Relaxed surfaces of CuZrHf (I4mm)

Miller indices refer to the conventional cell with roughly a = 3.2 Å, c = 11.2 Å. A slab's termination, or an adsorbate's site, needn't be the most stable one. Unless it was free, the lattice is the bulk crystal's, which may come from another functional.

A (001) slab (3 Cu, 3 Hf and 3 Zr atoms), relaxed in r2SCAN with the first 3 atoms held:
9
Lattice="3.1852 0 0 0 3.1852 0 0 0 29.9624" pbc="T T F"
Cu 1.593 1.593 13.098
Hf 0 0 14.735
Zr 1.593 1.593 16.864
Cu 0 0 7.579
Hf 1.593 1.593 9.122
Zr 0 0 11.258
Cu 0 0 18.7
Hf 1.593 1.593 20.323
Zr 0 0 22.369

A (001) slab (3 Cu, 3 Hf and 3 Zr atoms), relaxed in r2SCAN with the first 3 atoms held:
9
Lattice="3.1852 0 0 0 3.1852 0 0 0 30.1575" pbc="T T F"
Hf 1.593 1.593 13.098
Zr 0 0 15.227
Cu 1.593 1.593 17.059
Hf 0 0 7.627
Zr 1.593 1.593 9.65
Cu 0 0 11.466
Hf 0 0 18.712
Zr 1.593 1.593 20.84
Cu 0 0 22.455

A (110) slab (7 Cu, 7 Hf and 7 Zr atoms), relaxed in r2SCAN:
21
Lattice="4.5046 0 0 -2.2523 5.5982 0 0 0 28.5138" pbc="T T F"
Hf 2.252 1.641 7.589
Zr 0 3.891 7.554
Cu 0 0.045 7.676
Cu 2.252 0.031 9.704
Hf 0 1.729 9.739
Zr 2.252 3.829 9.745
Cu 0 0.062 12.008
Hf 2.252 1.689 12.004
Zr 0 3.821 12.016
Cu 2.252 0.055 14.257
Hf 0 1.68 14.257
Zr 2.252 3.819 14.257
Cu 0 0.062 16.505
Hf 2.252 1.689 16.509
Zr 0 3.821 16.498
Cu 2.252 0.031 18.81
Hf 0 1.729 18.775
Zr 2.252 3.829 18.769
Cu 0 0.045 20.838
Hf 2.252 1.641 20.925
Zr 0 3.891 20.96

A (103) slab (6 Cu, 6 Hf and 6 Zr atoms), relaxed in r2SCAN with the first 6 atoms held:
18
Lattice="3.1852 0 0 -1.5926 7.3599 0 0 0 27.2847" pbc="T T F"
Hf 0 1.412 12.346
Zr 1.593 4.065 12.516
Cu 0 6.492 12.494
Hf 1.593 6.704 14.768
Zr 1.593 1.997 14.939
Cu 0 4.425 14.917
Hf 0 5.612 7.576
Zr 0 0.919 7.67
Cu 1.593 3.308 7.79
Hf 0 3.504 9.944
Cu 1.593 1.195 9.989
Zr 1.593 6.16 10.105
Hf 1.593 4.608 17.195
Zr 0 7.264 17.33
Cu 0 2.34 17.446
Cu 0 0.215 19.539
Hf 1.593 2.505 19.64
Zr 0 5.161 19.734

A (101) slab (5 Cu, 5 Hf and 5 Zr atoms), relaxed in r2SCAN with the first 5 atoms held:
15
Lattice="3.1852 0 0 -1.5926 5.8203 0 0 0 29.2879" pbc="T T F"
Cu 1.593 4.133 12.597
Zr 0 1.935 13.627
Hf 0 5.271 14.577
Cu 1.593 3.261 15.661
Zr 0 1.063 16.691
Zr 0.002 3.746 7.645
Hf 1.595 1.251 8.45
Cu 1.594 5.058 9.515
Zr 0.001 2.808 10.575
Hf 1.593 0.327 11.509
Hf 0 4.373 17.613
Cu 1.593 2.433 18.741
Zr 0 0.121 19.722
Hf 0 3.514 20.706
Cu 1.592 1.373 21.536

A (105) slab (8 Cu, 8 Hf and 8 Zr atoms), relaxed in r2SCAN with the first 9 atoms held:
24
Lattice="3.1852 0 0 -1.5926 9.734 0 0 0 29.0722" pbc="T T F"
Zr 1.593 9.327 12.413
Cu 1.593 1.95 12.996
Hf 0 4.194 13.419
Zr 1.593 6.722 14.245
Cu 0 9.078 14.828
Hf 0 1.588 15.251
Zr 1.593 4.116 16.077
Cu 0 6.472 16.659
Hf 1.593 8.717 17.083
Cu 0 0.141 7.62
Hf 1.593 2.361 8.063
Zr 0 4.876 8.783
Cu 1.593 7.181 9.435
Hf 0 9.43 9.736
Zr 0 2.228 10.646
Cu 1.593 4.564 11.082
Hf 0 6.796 11.595
Zr 1.593 1.512 17.883
Cu 0 3.827 18.595
Hf 1.593 6.057 18.853
Zr 0 8.558 19.752
Cu 0 1.172 20.077
Hf 1.593 3.365 20.731
Zr 0 5.801 21.387

A (102) slab (10 Cu, 10 Hf and 10 Zr atoms), relaxed in r2SCAN with the first 12 atoms held:
30
Lattice="3.1852 0 0 0 12.8818 0 0 0 28.2677" pbc="T T F"
Cu 1.593 4.128 11.653
Zr 0 1.748 12.131
Hf 1.593 11.992 12.462
Cu 0 9.781 13.037
Zr 1.593 7.401 13.515
Hf 0 4.763 13.847
Cu 1.593 2.553 14.421
Zr 0 0.173 14.899
Hf 1.593 10.417 15.231
Cu 0 8.206 15.805
Zr 1.593 5.826 16.284
Hf 0 3.188 16.615
Cu 0 0.261 7.664
Zr 1.593 10.679 8.079
Hf 0 8.036 8.384
Cu 1.593 5.759 8.997
Zr 0 3.342 9.327
Hf 1.593 0.697 9.72
Cu 0 11.27 10.331
Zr 1.593 8.97 10.79
Hf 0 6.344 11.08
Cu 1.593 1.019 17.294
Zr 0 11.495 17.628
Hf 1.593 8.877 17.973
Cu 0 6.625 18.59
Zr 1.593 4.237 19.026
Hf 0 1.595 19.418
Cu 1.593 12.197 19.749
Zr 0 9.868 20.388
Hf 1.593 7.297 20.628

A (116) slab (10 Cu, 10 Hf and 10 Zr atoms), relaxed in r2SCAN with the first 12 atoms held:
30
Lattice="4.5046 0 0 0 8.7747 0 0 0 28.135" pbc="T T F"
Hf 2.252 8.224 11.811
Zr 2.252 2.542 12.013
Cu 2.252 5.446 11.987
Hf 0 6.49 13.248
Cu 0 3.711 13.424
Zr 0 0.808 13.45
Hf 2.252 4.756 14.685
Cu 2.252 1.977 14.861
Zr 2.252 7.848 14.887
Hf 0 3.021 16.122
Cu 0 0.242 16.298
Zr 0 6.114 16.324
Hf 0 4.666 7.611
Cu 0 1.859 7.853
Zr 0 7.796 7.892
Hf 2.252 2.945 8.939
Cu 2.252 0.107 9.071
Zr 2.252 6.013 9.112
Hf 0 1.21 10.385
Cu 0 7.238 10.549
Zr 0 4.338 10.596
Hf 2.252 1.239 17.549
Zr 2.252 4.376 17.744
Cu 2.252 7.271 17.726
Hf 0 8.275 19.024
Zr 0 2.584 19.196
Cu 0 5.47 19.297
Cu 2.252 3.762 20.308
Hf 2.252 6.538 20.277
Zr 2.252 0.831 20.549

A (107) slab (10 Cu, 10 Hf and 10 Zr atoms), relaxed in r2SCAN with the first 14 atoms held:
30
Lattice="3.1852 0 0 -1.5926 12.475 0 0 0 29.8006" pbc="T T F"
Cu 1.593 3.961 11.788
Zr 1.593 11.344 12.295
Hf 0 6.119 12.536
Cu 1.593 1.115 13.218
Zr 1.593 8.498 13.724
Hf 0 3.273 13.966
Cu 0 10.743 14.647
Zr 1.593 5.651 15.154
Hf 0 0.426 15.395
Cu 0 7.897 16.076
Zr 1.593 2.805 16.583
Hf 1.593 10.055 16.825
Cu 0 5.05 17.506
Zr 0 12.433 18.012
Cu 0 0.075 7.67
Hf 1.593 2.234 8.387
Cu 1.593 9.765 8.968
Zr 0 4.605 9.499
Hf 0 11.856 9.708
Cu 1.593 6.798 10.444
Zr 0 1.743 10.931
Hf 0 8.965 11.059
Hf 1.593 7.202 18.269
Cu 0 2.088 19.073
Zr 0 9.573 19.466
Hf 1.593 4.265 19.567
Cu 1.593 11.838 20.16
Zr 0 6.556 20.771
Hf 1.593 1.405 21.15
Zr 0 3.757 22.085
